Relaxed structures: P-62m Pd2Si(11-21) on Pm-3m SrMg(100)

3 cells of Pd2Si(11-21) on 9 of SrMg(100), with [11-2-6] along [012]; the film is strained by +2.1% and −3.8% in the plane and +0.9% along its normal. The learned potential PET-MAD placed the film on the substrate, for up to three pairs of terminations. DFT then relaxed up to 6 Å on each side of the interface, with the rest of the substrate held and the rest of the film rigid, and the same atoms of each slab alone.

The strained slab of P-62m Pd2Si(11-21) alone (90 Pd and 45 Si atoms), relaxed in r2SCAN+rVV10:
135
Lattice="4.1791 8.3582 0 -16.7163 4.1791 0 0 0 24" pbc="T T F"
Pd -2.813 1.371 6.841
Si -0.714 2.46 6.83
Pd -6.718 3.679 6.839
Si -14.05 4.729 6.839
Pd 0.247 5.072 6.839
Si -7.085 6.122 6.839
Pd -12.565 6.943 6.841
Si -0.12 7.515 6.839
Si -10.465 8.032 6.83
Pd -5.6 8.336 6.841
Si -3.5 9.425 6.83
Pd -9.504 10.644 6.839
Pd -16.43 4.316 7.106
Pd -9.465 5.709 7.106
Pd -2.5 7.102 7.106
Pd -9.267 2.808 7.154
Pd -2.302 4.201 7.154
Pd -12.053 9.773 7.154
Pd -11.781 4.251 7.287
Pd -4.816 5.644 7.287
Pd 2.149 7.037 7.287
Si -4.397 3.295 7.386
Si -14.149 8.867 7.386
Si -7.184 10.26 7.386
Pd -15.224 6.739 7.642
Pd -8.259 8.132 7.642
Pd -1.293 9.525 7.642
Si -8.119 4.343 8.742
Si -1.153 5.737 8.741
Si -10.905 11.309 8.741
Si -1.622 0.541 8.789
Si -11.373 6.114 8.789
Si -4.408 7.507 8.789
Pd -0.776 3.171 9.242
Pd -10.527 8.743 9.242
Pd -3.562 10.136 9.242
Pd -13.562 5.056 9.292
Pd -6.597 6.449 9.292
Pd 0.368 7.842 9.292
Pd -3.356 2.242 9.453
Pd -5.82 3.759 9.491
Pd 1.146 5.152 9.491
Pd -13.108 7.814 9.452
Pd -6.142 9.207 9.452
Pd -8.606 10.724 9.491
Pd -10.286 3.646 9.653
Pd -3.32 5.039 9.653
Pd -13.071 10.611 9.653
Pd -16.263 4.811 9.932
Pd -9.298 6.204 9.933
Pd -2.333 7.597 9.932
Si -5.462 1.387 10.106
Si -15.213 6.959 10.106
Si -8.248 8.352 10.106
Si -2.364 3.419 11.324
Si -12.585 3.882 11.328
Si -5.62 5.276 11.328
Si 1.345 6.669 11.328
Si -12.115 8.991 11.324
Si -5.15 10.384 11.324
Pd -1.923 0.678 11.368
Pd -7.876 4.159 11.433
Pd -0.91 5.552 11.434
Pd -11.674 6.25 11.368
Pd -4.709 7.643 11.368
Pd -10.662 11.124 11.434
Pd -0.142 2.827 11.916
Pd -14.29 5.532 11.899
Pd -7.325 6.925 11.899
Pd -0.36 8.318 11.899
Pd -9.894 8.399 11.916
Pd -2.928 9.793 11.916
Pd -4.693 2.8 11.968
Pd -14.444 8.372 11.968
Pd -7.479 9.765 11.968
Pd -10.494 3.869 12.422
Pd -3.529 5.262 12.422
Pd -13.28 10.834 12.422
Si -16.41 4.649 12.465
Si -9.444 6.042 12.465
Si -2.479 7.435 12.465
Si -3.511 1.271 13.615
Si -6.777 3.125 13.602
Si 0.188 4.518 13.602
Si -13.262 6.843 13.615
Si -6.297 8.236 13.615
Si -9.563 10.09 13.602
Pd -12.866 4.144 13.868
Pd -5.901 5.537 13.868
Pd 1.064 6.93 13.868
Pd -2.006 3.36 13.957
Pd -11.758 8.932 13.957
Pd -4.793 10.325 13.957
Pd -1.309 0.665 14.239
Pd -11.06 6.237 14.239
Pd -4.095 7.63 14.239
Pd -8.478 4.737 14.265
Pd -1.513 6.13 14.265
Pd -11.264 11.702 14.265
Pd -15.547 6.149 14.36
Pd -8.582 7.542 14.36
Pd -1.617 8.935 14.36
Pd -4.693 3.105 14.702
Pd -14.444 8.677 14.702
Pd -7.479 10.07 14.702
Si -10.614 3.861 14.915
Si -3.648 5.254 14.915
Si 3.317 6.647 14.915
Pd -3.354 1.039 16.12
Pd -7.13 3.141 16.101
Pd -0.165 4.534 16.101
Pd -13.105 6.611 16.12
Pd -6.14 8.004 16.12
Pd -9.916 10.106 16.101
Si -1.11 2.141 16.179
Si -14.527 4.473 16.204
Si -7.562 5.866 16.204
Si -0.597 7.259 16.204
Si -10.861 7.713 16.179
Si -3.896 9.107 16.179
Pd -9.919 5.384 16.624
Pd -2.954 6.777 16.624
Pd 4.011 8.171 16.624
Pd -12.297 3.849 16.672
Pd -2.783 3.82 16.696
Pd -5.332 5.242 16.672
Pd 1.633 6.635 16.672
Pd -12.534 9.392 16.696
Pd -5.569 10.785 16.696
Si -4.903 2.897 17.122
Si 2.062 4.29 17.122
Si -7.689 9.862 17.122
Pd 1.04 2.213 17.154
Pd -8.711 7.785 17.154
Pd -1.746 9.178 17.154

The interface (27 Mg, 90 Pd, 45 Si and 27 Sr atoms), relaxed in r2SCAN+rVV10:
189
Lattice="4.1791 8.3582 0 -16.7163 4.1791 0 0 0 38.4" pbc="T T F"
Mg -6.269 2.089 7.591
Mg -2.09 2.089 7.591
Mg -14.627 6.268 7.591
Mg -10.448 6.268 7.591
Mg -6.269 6.268 7.591
Mg -2.09 6.268 7.591
Mg 2.089 6.268 7.591
Mg -10.448 10.447 7.591
Mg -6.269 10.447 7.591
Sr 0 0 9.635
Sr -12.537 4.179 9.635
Sr -8.358 4.179 9.635
Sr -4.179 4.179 9.635
Sr 0 4.179 9.635
Sr -12.537 8.358 9.635
Sr -8.358 8.358 9.635
Sr -4.179 8.358 9.635
Sr 0 8.358 9.635
Mg -6.265 2.092 11.725
Mg -2.086 2.092 11.725
Mg -14.623 6.271 11.725
Mg -10.444 6.271 11.725
Mg -6.265 6.271 11.725
Mg -2.086 6.271 11.725
Mg 2.093 6.272 11.725
Mg -10.444 10.451 11.725
Mg -6.265 10.451 11.725
Sr -4.159 4.162 13.748
Sr -0.009 4.211 13.725
Sr -12.534 8.373 13.73
Sr -12.529 4.125 13.751
Sr -16.657 4.207 13.757
Sr -0.049 8.34 13.796
Sr -8.386 4.204 13.882
Sr -8.325 8.301 13.855
Sr -4.192 8.401 13.855
Mg -14.554 6.342 15.64
Mg -2.094 1.975 15.666
Mg -2.16 6.233 15.716
Mg 2.221 6.335 15.748
Mg -10.63 6.335 15.813
Mg -10.535 10.367 15.792
Mg -6.196 2.233 15.883
Mg -6.343 10.441 15.861
Mg -6.083 6.086 15.988
Sr 0.134 4.088 17.666
Sr -12.855 4.316 17.841
Sr 0 8.132 18.042
Sr -8.433 8.197 18.035
Sr -3.687 3.955 18.142
Sr -4 8.412 18.106
Sr -0.042 0.157 18.156
Sr -8.679 4.213 18.157
Sr -12.616 8.539 18.29
Pd -4.908 5.689 20.236
Pd -15.032 6.725 20.168
Pd 2.107 7.079 20.295
Si -2.648 1.287 20.427
Si -5.929 3.404 20.352
Si -8.629 10.421 20.384
Pd -1.062 3.646 20.478
Pd -11.751 4.21 20.465
Si 1.071 4.846 20.465
Pd -10.665 9.359 20.543
Pd -7.922 2.29 20.572
Pd -10.347 6.521 20.609
Pd -0.628 6.491 20.604
Pd -14.498 3.83 20.666
Si -12.764 6.374 20.654
Si -5.687 7.894 20.738
Pd -0.951 9.36 20.739
Pd -7.528 5.18 20.804
Pd -8.049 7.988 20.901
Pd -0.399 0.862 21.001
Pd -3.269 7.805 20.954
Si -2.651 5.476 21.136
Si -12.347 11.038 21.191
Pd -3.751 3.311 21.3
Si -9.562 4.153 21.304
Pd -13.456 8.775 21.325
Pd -6.43 10.188 21.258
Si 0.457 7.827 22.328
Si -0.049 2.639 22.521
Si -9.881 8.055 22.519
Si -13.487 4.857 22.599
Si -2.823 9.522 22.571
Si -6.567 6.321 22.672
Pd -8.94 10.654 22.835
Pd -2.276 1.498 22.93
Pd -6.131 3.718 22.85
Pd 0.81 5.157 22.868
Pd -11.996 6.973 22.933
Pd -5.022 8.465 22.996
Pd -4.257 5.764 23.123
Pd 2.69 7.161 23.107
Pd -8.712 2.875 23.218
Pd -11.243 4.283 23.234
Pd -1.781 4.257 23.173
Pd -8.925 5.732 23.191
Pd -1.689 7.018 23.221
Pd -11.535 9.768 23.185
Pd -15.685 4.193 23.281
Pd -14.681 6.79 23.586
Pd -7.745 8.18 23.705
Pd -0.743 9.578 23.653
Si -3.888 3.39 23.789
Si -13.664 8.967 23.786
Si -6.67 10.315 23.757
Si -1.238 0.326 24.97
Si -7.736 4.07 25.026
Si -0.77 5.462 25
Si -11.002 5.883 25.02
Si -4.012 7.284 24.99
Si -10.532 10.988 25.023
Pd -0.331 2.7 25.058
Pd 0.707 7.564 25.136
Pd -10.115 8.301 25.116
Pd -3.121 9.661 25.085
Pd -13.253 4.787 25.164
Pd -6.26 6.181 25.178
Pd -2.952 1.974 25.581
Pd -10.072 3.42 25.649
Pd -5.521 3.448 25.598
Pd -3.106 4.813 25.649
Pd 1.444 4.841 25.598
Pd -12.703 7.546 25.581
Pd -5.738 8.939 25.581
Pd -12.858 10.386 25.649
Pd -8.307 10.413 25.598
Pd -15.873 4.49 26.103
Pd -8.908 5.883 26.103
Si -14.823 6.662 26.146
Pd -1.943 7.276 26.103
Si -7.858 8.056 26.146
Si -0.893 9.449 26.146
Si -1.924 3.285 27.297
Si -12.155 3.746 27.283
Si -5.19 5.139 27.283
Si 1.775 6.532 27.283
Si -11.675 8.857 27.297
Si -4.71 10.25 27.297
Pd -1.528 0.586 27.549
Pd -11.28 6.158 27.549
Pd -4.314 7.551 27.549
Pd -7.385 3.981 27.638
Pd -0.42 5.374 27.638
Pd -10.171 10.946 27.638
Pd 0.277 2.679 27.92
Pd -13.856 5.357 27.946
Pd -6.891 6.751 27.946
Pd 0.074 8.144 27.946
Pd -9.474 8.251 27.92
Pd -2.509 9.644 27.92
Pd -4.21 2.591 28.041
Pd -13.961 8.163 28.041
Pd -6.996 9.556 28.041
Pd -10.071 3.726 28.383
Pd -3.106 5.119 28.383
Pd -12.858 10.691 28.383
Si -15.992 4.482 28.596
Si -9.027 5.875 28.596
Si -2.062 7.268 28.596
Pd -1.768 3.053 29.801
Pd -12.509 3.762 29.782
Pd -5.544 5.155 29.782
Pd 1.421 6.548 29.782
Pd -11.519 8.625 29.801
Pd -4.554 10.018 29.801
Si -3.189 0.915 29.885
Si -6.488 2.762 29.86
Si 0.477 4.155 29.86
Si -12.941 6.487 29.885
Si -5.975 7.88 29.885
Si -9.275 9.727 29.86
Pd -15.298 6.005 30.305
Pd -8.333 7.398 30.305
Pd -1.368 8.791 30.305
Pd -0.959 0.29 30.354
Pd -8.162 4.441 30.377
Pd -1.197 5.834 30.377
Pd -10.711 5.863 30.354
Pd -3.745 7.256 30.354
Pd -10.948 11.406 30.377
Pd -4.339 2.834 30.835
Si -10.281 3.518 30.803
Si -3.316 4.911 30.803
Pd -14.09 8.406 30.835
Pd -7.125 9.799 30.835
Si -13.067 10.483 30.803
